Relaxed structures: I-42d ZnSnAs2(110) on P-3m1 BaMg2Sb2(0001)

3 cells of ZnSnAs2(110) on 7 of BaMg2Sb2(0001), with [1-10] along [1-100]; the film is strained by +0.0% and −4.8% in the plane and +2.3% along its normal. The learned potential PET-MAD placed the film on the substrate, for up to three pairs of terminations. DFT then relaxed up to 6 Å on each side of the interface, with the rest of the substrate held and the rest of the film rigid, and the same atoms of each slab alone.

The interface (66 As, 21 Ba, 42 Mg, 42 Sb, 33 Sn and 33 Zn atoms), relaxed in r2SCAN+rVV10:
237
Lattice="0 8.2721 0 -16.7156 -4.136 0 0 0 60.48" pbc="T T F"
Mg -14.332 -2.755 7.242
Mg -11.944 1.381 7.242
Mg -7.168 1.381 7.242
Mg -2.392 1.381 7.242
Mg -9.556 5.517 7.242
Mg -4.78 5.517 7.242
Mg -0.004 5.517 7.242
Sb -11.942 -1.378 7.775
Sb -7.166 -1.378 7.775
Sb -14.33 2.758 7.775
Sb -9.554 2.758 7.775
Sb -4.778 2.758 7.775
Sb -0.002 2.758 7.775
Sb -2.39 6.894 7.775
Ba -14.326 0.003 10.08
Ba -9.55 0.003 10.08
Ba -4.775 0.003 10.08
Ba 0.001 0.003 10.08
Ba -11.938 4.139 10.08
Ba -7.162 4.139 10.08
Ba -2.387 4.139 10.08
Sb -14.328 -2.757 12.262
Sb -11.94 1.379 12.262
Sb -7.164 1.379 12.262
Sb -2.388 1.379 12.262
Sb -9.552 5.515 12.262
Sb -4.776 5.515 12.262
Sb 0 5.515 12.262
Mg -11.94 -1.379 13.139
Mg -7.164 -1.379 13.139
Mg -14.328 2.757 13.139
Mg -9.552 2.757 13.139
Mg -4.776 2.757 13.139
Mg 0 2.757 13.139
Mg -2.388 6.893 13.139
Mg -14.328 -2.757 15.158
Mg -11.94 1.379 15.158
Mg -7.164 1.379 15.158
Mg -2.388 1.379 15.158
Mg -9.552 5.515 15.158
Mg -4.776 5.515 15.158
Mg 0 5.515 15.158
Sb -11.94 -1.379 16.035
Sb -7.164 -1.379 16.035
Sb -14.328 2.757 16.035
Sb -9.552 2.757 16.035
Sb -4.776 2.757 16.035
Sb 0 2.757 16.035
Sb -2.388 6.893 16.035
Ba -14.328 0 18.223
Ba -9.552 0 18.223
Ba -4.776 0 18.223
Ba 0 0 18.223
Ba -11.94 4.136 18.223
Ba -7.164 4.136 18.223
Ba -2.388 4.136 18.223
Sb -14.328 -2.757 20.411
Sb -11.94 1.379 20.411
Sb -7.164 1.379 20.411
Sb -2.388 1.379 20.411
Sb -9.552 5.515 20.411
Sb -4.776 5.515 20.411
Sb 0 5.515 20.411
Mg -11.94 -1.379 21.288
Mg -7.164 -1.379 21.288
Mg -14.328 2.757 21.288
Mg -9.552 2.757 21.288
Mg -4.776 2.757 21.288
Mg 0 2.757 21.288
Mg -2.388 6.893 21.288
Mg -14.328 -2.757 23.307
Mg -11.94 1.379 23.307
Mg -7.164 1.379 23.307
Mg -2.388 1.379 23.307
Mg -9.552 5.515 23.307
Mg -4.776 5.515 23.307
Mg 0 5.515 23.307
Sb -11.94 -1.379 24.184
Sb -7.164 -1.379 24.184
Sb -14.328 2.757 24.184
Sb -9.552 2.757 24.184
Sb -4.776 2.757 24.184
Sb 0 2.757 24.184
Sb -2.388 6.893 24.184
Ba -9.553 -0.097 26.319
Ba -14.34 -0.003 26.349
Ba -4.762 -0.027 26.356
Ba -0.03 0.033 26.391
Ba -11.925 4.138 26.394
Ba -7.165 4.156 26.4
Ba -2.382 4.181 26.388
Sb -11.853 1.34 28.348
Sb -7.201 1.327 28.256
Sb -2.53 1.402 28.447
Sb -16.535 1.448 28.46
Sb -9.607 5.463 28.891
Sb -4.591 5.557 28.882
Sb -14.562 -2.804 29.057
Mg -0.357 2.949 29.222
Mg -9.429 2.643 29.279
Mg -12.114 -1.302 29.388
Mg -7.23 -1.266 29.419
Mg -4.935 2.648 29.38
Mg -2.074 7.072 29.488
Mg -14.074 2.634 29.55
As -6.457 3.232 31.603
As -12.058 3.274 31.578
Zn -10.503 5.255 31.607
Sn -15.868 -2.952 31.738
Sn -10.523 1.139 31.729
As -6.288 -0.729 31.793
As -0.636 3.368 31.776
Sn -4.934 5.32 31.788
As -0.74 7.393 31.759
As -11.884 -1.011 31.899
Zn -16.194 1.296 32.211
Zn -5.171 1.364 32.331
As -9.025 5.123 33.671
Sn -7.735 -0.883 33.926
As -3.4 1.035 33.886
As -14.463 1.075 33.865
Zn -7.506 3.17 33.852
Sn -2.037 3.234 33.945
As -3.387 5.447 33.928
Zn -1.89 7.378 33.876
As -14.547 -2.86 33.998
Zn -13.073 -0.934 33.978
As -9.108 1.331 33.954
Sn -13.086 3.275 33.956
As -6.198 3.345 35.916
As -0.608 7.474 35.941
Zn -15.925 -2.954 36.02
As -11.719 -0.816 35.966
Sn -15.908 1.168 36.029
Zn -10.358 1.185 36.045
Sn -10.296 5.281 35.974
Zn -4.768 5.321 35.978
As -6.258 -1.022 36.094
Sn -4.827 1.148 36.062
As -0.625 3.148 36.132
As -11.746 3.155 36.164
As -14.547 -3.062 38.043
As -8.975 1.074 38.043
As -3.404 5.21 38.043
Sn -13.132 -0.9 38.145
Zn -7.569 -0.902 38.138
Zn -13.141 3.234 38.138
Sn -7.56 3.236 38.145
Zn -1.997 3.234 38.138
Sn -1.988 7.372 38.145
As -14.554 1.264 38.239
As -3.41 1.264 38.239
As -8.982 5.401 38.239
As -6.199 -0.804 40.161
As -11.771 3.333 40.161
As -0.627 3.333 40.161
Sn -15.918 -2.967 40.256
Zn -15.928 1.163 40.259
Sn -10.346 1.169 40.256
Zn -4.784 1.163 40.259
Zn -10.356 5.299 40.259
Sn -4.774 5.306 40.256
As -11.758 -0.996 40.356
As -6.186 3.14 40.356
As -0.615 7.276 40.356
As -14.547 1.074 42.276
As -3.404 1.074 42.276
As -8.975 5.21 42.276
Zn -13.141 -0.902 42.371
Sn -7.56 -0.9 42.379
Sn -13.132 3.236 42.379
Zn -7.569 3.234 42.371
Sn -1.988 3.236 42.379
Zn -1.997 7.37 42.371
As -14.554 -2.872 42.473
As -8.982 1.264 42.473
As -3.41 5.401 42.473
As -11.771 -0.804 44.395
As -6.199 3.333 44.395
As -0.627 7.468 44.395
Zn -15.928 -2.973 44.493
Sn -15.918 1.169 44.489
Zn -10.356 1.163 44.493
Sn -4.774 1.169 44.489
Sn -10.346 5.306 44.489
Zn -4.784 5.3 44.493
As -6.186 -0.996 44.589
As -11.758 3.14 44.589
As -0.615 3.14 44.589
As -14.547 -3.062 46.51
As -8.975 1.074 46.51
As -3.404 5.21 46.51
Sn -13.132 -0.9 46.612
Zn -7.569 -0.902 46.605
Zn -13.141 3.234 46.605
Sn -7.56 3.236 46.612
Zn -1.997 3.234 46.605
Sn -1.988 7.372 46.612
As -14.554 1.264 46.706
As -3.41 1.264 46.706
As -8.982 5.401 46.706
As -6.214 -0.8 48.617
As -11.786 3.336 48.617
As -0.642 3.336 48.617
Sn -15.924 -2.96 48.707
Zn -15.944 1.166 48.693
Sn -10.352 1.176 48.707
Zn -4.8 1.166 48.693
Zn -10.372 5.302 48.693
Sn -4.78 5.312 48.707
As -11.779 -0.989 48.852
As -6.207 3.147 48.852
As -0.635 7.283 48.852
As -14.539 1.024 50.703
As -3.395 1.024 50.703
As -8.967 5.16 50.703
As -14.544 -2.849 50.903
Sn -7.59 -0.913 50.854
As -8.972 1.287 50.903
Sn -13.162 3.223 50.854
Sn -2.018 3.223 50.854
As -3.401 5.423 50.903
Zn -13.048 -0.904 51.002
Zn -7.476 3.232 51.002
Zn -1.904 7.368 51.002
Zn -16.337 -3.028 52.506
Zn -10.765 1.108 52.506
Sn -16.334 1.25 52.548
Sn -5.191 1.25 52.548
Zn -5.193 5.244 52.506
Sn -10.763 5.386 52.548
As -6.389 -0.966 53.173
As -12.006 -0.816 53.246
As -11.96 3.17 53.173
As -0.817 3.171 53.173
As -6.434 3.32 53.246
As -0.863 7.456 53.246

The strained slab of I-42d ZnSnAs2(110) alone (66 As, 33 Sn and 33 Zn atoms), relaxed in r2SCAN+rVV10:
132
Lattice="0 8.2721 0 -16.7156 -4.136 0 0 0 35.84" pbc="T T F"
As -12.025 -1.009 7.025
As -6.452 3.128 7.026
As -0.879 7.265 7.027
As -6.412 -0.835 7.106
As -11.982 3.3 7.108
As -0.844 3.303 7.103
Sn -16.364 -3.055 7.729
Sn -10.792 1.075 7.729
Sn -5.219 5.214 7.728
Zn -16.384 1.207 7.82
Zn -5.24 1.208 7.82
Zn -10.813 5.344 7.821
Zn -13.04 -0.893 9.293
Zn -7.467 3.244 9.295
Zn -1.895 7.38 9.295
Sn -7.632 -0.9 9.422
As -14.574 1.028 9.395
As -3.431 1.028 9.396
Sn -13.202 3.236 9.424
Sn -2.059 3.236 9.422
As -9.003 5.163 9.396
As -14.559 -2.819 9.564
As -8.988 1.319 9.566
As -3.415 5.455 9.565
As -11.795 -0.82 11.447
As -6.221 3.316 11.448
As -0.648 7.452 11.448
Zn -15.958 -2.969 11.597
As -6.249 -1.01 11.648
Sn -15.949 1.142 11.595
Sn -4.806 1.142 11.596
Zn -10.386 1.166 11.598
As -11.82 3.126 11.649
As -0.677 3.127 11.648
Sn -10.379 5.278 11.596
Zn -4.814 5.303 11.597
As -14.563 -3.07 13.59
As -8.991 1.066 13.59
As -3.419 5.202 13.59
Sn -13.147 -0.907 13.692
Zn -7.585 -0.91 13.685
Zn -13.157 3.226 13.685
Sn -7.575 3.229 13.692
Zn -2.013 3.226 13.685
Sn -2.004 7.365 13.692
As -14.569 1.257 13.786
As -3.425 1.257 13.786
As -8.997 5.393 13.786
As -6.215 -0.811 15.708
As -11.786 3.325 15.708
As -0.643 3.325 15.708
Sn -15.933 -2.974 15.803
Zn -15.943 1.156 15.807
Sn -10.361 1.162 15.803
Zn -4.8 1.156 15.807
Zn -10.371 5.292 15.807
Sn -4.79 5.298 15.803
As -11.774 -1.004 15.903
As -6.202 3.132 15.903
As -0.63 7.268 15.903
As -14.563 1.066 17.824
As -3.419 1.066 17.824
As -8.991 5.202 17.824
Zn -13.157 -0.91 17.919
Sn -7.575 -0.907 17.926
Sn -13.147 3.229 17.926
Zn -7.585 3.226 17.919
Sn -2.004 3.229 17.926
Zn -2.013 7.362 17.919
As -14.569 -2.879 18.02
As -8.997 1.257 18.02
As -3.425 5.393 18.02
As -11.786 -0.811 19.942
As -6.215 3.325 19.942
As -0.643 7.461 19.942
Zn -15.943 -2.98 20.04
Sn -15.933 1.162 20.037
Zn -10.371 1.156 20.04
Sn -4.79 1.162 20.037
Sn -10.361 5.298 20.037
Zn -4.8 5.292 20.04
As -6.202 -1.004 20.137
As -11.774 3.132 20.137
As -0.63 3.132 20.137
As -14.563 -3.07 22.058
As -8.991 1.066 22.058
As -3.419 5.202 22.058
Sn -13.147 -0.907 22.16
Zn -7.585 -0.91 22.152
Zn -13.157 3.226 22.152
Sn -7.575 3.229 22.16
Zn -2.013 3.226 22.152
Sn -2.004 7.365 22.16
As -14.569 1.257 22.254
As -3.425 1.257 22.254
As -8.997 5.393 22.254
As -6.229 -0.807 24.164
Zn -15.959 1.158 24.24
Zn -4.815 1.158 24.24
As -11.801 3.329 24.164
As -0.657 3.329 24.164
Zn -10.387 5.294 24.24
Sn -15.939 -2.968 24.255
Sn -10.367 1.168 24.255
Sn -4.795 5.304 24.255
As -11.794 -0.997 24.399
As -6.222 3.139 24.399
As -0.65 7.275 24.399
As -14.554 1.017 26.25
As -3.41 1.017 26.25
As -8.982 5.153 26.25
Sn -7.605 -0.921 26.401
Sn -13.177 3.215 26.401
Sn -2.034 3.215 26.401
As -14.56 -2.857 26.451
Zn -13.063 -0.912 26.549
As -8.988 1.28 26.451
Zn -7.491 3.224 26.549
As -3.416 5.416 26.451
Zn -1.919 7.36 26.549
Zn -16.352 -3.036 28.053
Zn -10.78 1.1 28.053
Sn -16.35 1.242 28.095
Sn -5.206 1.242 28.095
Zn -5.208 5.236 28.053
Sn -10.778 5.378 28.095
As -6.404 -0.973 28.72
As -11.976 3.163 28.72
As -0.832 3.163 28.72
As -12.022 -0.824 28.794
As -6.45 3.312 28.794
As -0.878 7.448 28.794
